Relaxed surfaces of MgGaNi6 (P4/mmm)

Miller indices refer to the conventional cell with roughly a = 3.6 Å, c = 7.2 Å. A slab's termination, or an adsorbate's site, needn't be the most stable one. Unless it was free, the lattice is the bulk crystal's, which may come from another functional.

A (112) slab (5 Ga, 5 Mg and 30 Ni atoms, net moment 10 μB), relaxed in PBEsol:
40
Lattice="5.0514 0 0 0 8.7069 0 0 0 22.6181" pbc="T T F"
Mg 0 5.773 6.861
Ga 2.526 1.408 7.133
Ni 0 1.407 7.269
Ni 1.27 3.522 7.266
Ni 3.782 3.522 7.266
Ni 2.526 5.809 7.321
Ni 1.289 7.998 7.323
Ni 3.763 7.998 7.323
Ni 1.277 2.069 9.239
Ni 3.774 2.069 9.239
Ni 0 4.353 9.186
Mg 2.526 4.299 9.297
Ni 1.23 6.51 9.259
Ni 3.821 6.51 9.259
Ga 0 8.662 9.292
Ni 2.526 8.662 9.302
Ni 1.256 0.622 11.295
Ni 3.795 0.622 11.295
Mg 0 2.846 11.309
Ni 2.526 2.846 11.309
Ni 1.256 5.07 11.323
Ni 3.795 5.07 11.323
Ni 0 7.199 11.309
Ga 2.526 7.199 11.309
Mg 2.526 1.393 13.321
Ga 0 5.736 13.326
Ni 2.526 5.736 13.316
Ni 0 1.338 13.432
Ni 1.277 3.622 13.379
Ni 3.774 3.622 13.379
Ni 1.23 7.889 13.359
Ni 3.821 7.889 13.359
Ni 0 4.284 15.349
Ni 1.289 6.401 15.295
Ni 3.763 6.401 15.295
Ni 2.526 8.589 15.297
Ni 1.27 2.17 15.352
Ni 3.782 2.17 15.352
Ga 2.526 4.283 15.485
Mg 0 8.625 15.757

A (001) slab (2 Ga, 2 Mg and 12 Ni atoms, net moment 3.8 μB), relaxed in PBEsol with the first 8 atoms held:
16
Lattice="3.5719 0 0 0 3.5719 0 0 0 26.6709" pbc="T T F"
Ga 0 0 10.706
Ni 1.786 1.786 10.706
Ni 1.786 0 12.419
Ni 0 1.786 12.419
Mg 0 0 14.252
Ni 1.786 1.786 14.252
Ni 1.786 0 16.085
Ni 0 1.786 16.085
Mg 0 0 6.895
Ni 1.786 1.786 7.456
Ni 1.786 0 8.98
Ni 0 1.786 8.98
Ga 0 0 17.794
Ni 1.786 1.786 17.81
Ni 1.786 0 19.463
Ni 0 1.786 19.463

A (113) slab (12 Ga, 12 Mg and 72 Ni atoms, net moment 23.2 μB), relaxed in PBEsol:
96
Lattice="5.0514 0 0 0 20.7563 0 0 0 24.6755" pbc="T T F"
Mg 0 0.005 7.07
Ni 2.526 0.494 7.442
Ni 1.217 2.357 7.767
Ni 3.834 2.357 7.767
Ni 1.242 12.539 7.824
Ni 3.809 12.539 7.824
Ga 2.526 4.39 7.955
Ga 0 14.621 7.968
Ni 0 4.407 8.113
Ni 2.526 14.587 8.12
Ni 1.279 6.416 8.503
Ni 3.772 6.416 8.503
Mg 0 8.673 8.458
Ni 1.25 16.642 8.505
Ni 3.801 16.642 8.505
Mg 2.526 18.903 8.497
Ni 0 18.858 8.936
Ni 2.526 8.579 8.993
Ni 1.226 0.28 9.375
Ni 3.825 0.28 9.375
Ni 1.281 10.692 9.391
Ni 3.77 10.692 9.391
Ga 0 2.401 9.842
Ni 2.526 2.399 9.793
Ni 0 12.768 9.833
Ga 2.526 12.785 9.848
Ni 1.281 4.492 10.142
Ni 3.77 4.492 10.142
Ni 1.246 14.867 10.179
Ni 3.805 14.867 10.179
Ni 0 6.753 10.538
Ni 2.526 17.117 10.547
Mg 2.526 6.673 10.641
Mg 0 17.045 10.644
Ni 1.223 8.856 11.011
Ni 3.828 8.856 11.011
Ni 1.289 19.224 11.017
Ni 3.762 19.224 11.017
Ni 0 0.548 11.521
Ga 2.526 0.578 11.501
Ni 2.526 10.94 11.52
Ga 0 10.961 11.534
Ni 1.262 2.66 11.898
Ni 3.789 2.66 11.898
Ni 1.27 13.049 11.912
Ni 3.781 13.049 11.912
Mg 0 4.84 12.318
Ni 2.526 4.839 12.324
Ni 0 15.231 12.352
Mg 2.526 15.231 12.357
Ni 1.256 7.022 12.764
Ni 3.796 7.022 12.764
Ni 1.264 17.41 12.778
Ni 3.788 17.41 12.778
Ga 2.526 9.11 13.142
Ni 0 9.13 13.156
Ga 0 19.493 13.175
Ni 2.526 19.522 13.154
Ni 1.236 0.846 13.658
Ni 3.815 0.846 13.658
Ni 1.303 11.214 13.665
Ni 3.749 11.214 13.665
Mg 2.526 3.025 14.032
Mg 0 13.397 14.035
Ni 0 2.954 14.128
Ni 2.526 13.318 14.137
Ni 1.28 5.203 14.496
Ni 3.772 5.203 14.496
Ni 1.244 15.578 14.534
Ni 3.807 15.578 14.534
Ga 0 7.285 14.827
Ni 2.526 7.302 14.842
Ga 2.526 17.669 14.834
Ni 0 17.671 14.883
Ni 1.245 9.378 15.285
Ni 3.807 9.378 15.285
Ni 1.299 19.791 15.301
Ni 3.752 19.791 15.301
Ni 2.526 1.212 15.74
Ni 0 11.492 15.682
Mg 0 1.167 16.179
Ni 1.275 3.429 16.171
Ni 3.776 3.429 16.171
Mg 2.526 11.398 16.217
Ni 1.246 13.654 16.172
Ni 3.805 13.654 16.172
Ni 0 5.483 16.556
Ni 2.526 15.663 16.563
Ga 2.526 5.45 16.708
Ga 0 15.681 16.72
Ni 1.283 7.531 16.851
Ni 3.768 7.531 16.851
Ni 1.308 17.714 16.908
Ni 3.743 17.714 16.908
Ni 0 19.576 17.234
Mg 2.526 20.065 17.605

A (100) slab (3 Ga, 3 Mg and 18 Ni atoms, net moment 5.7 μB), relaxed in PBEsol with the first 8 atoms held:
24
Lattice="3.5719 0 0 0 7.0919 0 0 0 23.2496" pbc="T T F"
Ni 1.786 0 10.732
Ni 0 1.833 10.732
Ni 1.786 3.546 10.732
Ni 0 5.259 10.732
Mg 0 0 12.518
Ni 1.786 1.833 12.518
Ga 0 3.546 12.518
Ni 1.786 5.259 12.518
Ni 1.786 0 7.197
Ni 0 1.815 7.222
Ni 1.786 3.546 7.237
Ni 0 5.277 7.222
Ni 1.786 1.816 8.926
Ni 1.786 5.276 8.926
Mg 0 0 8.973
Ga 0 3.546 8.956
Ni 1.786 3.546 14.219
Ni 0 1.796 14.314
Ni 0 5.296 14.314
Ni 1.786 0 14.408
Ni 1.786 1.917 15.915
Ni 1.786 5.175 15.915
Ga 0 3.546 16.098
Mg 0 0 16.34
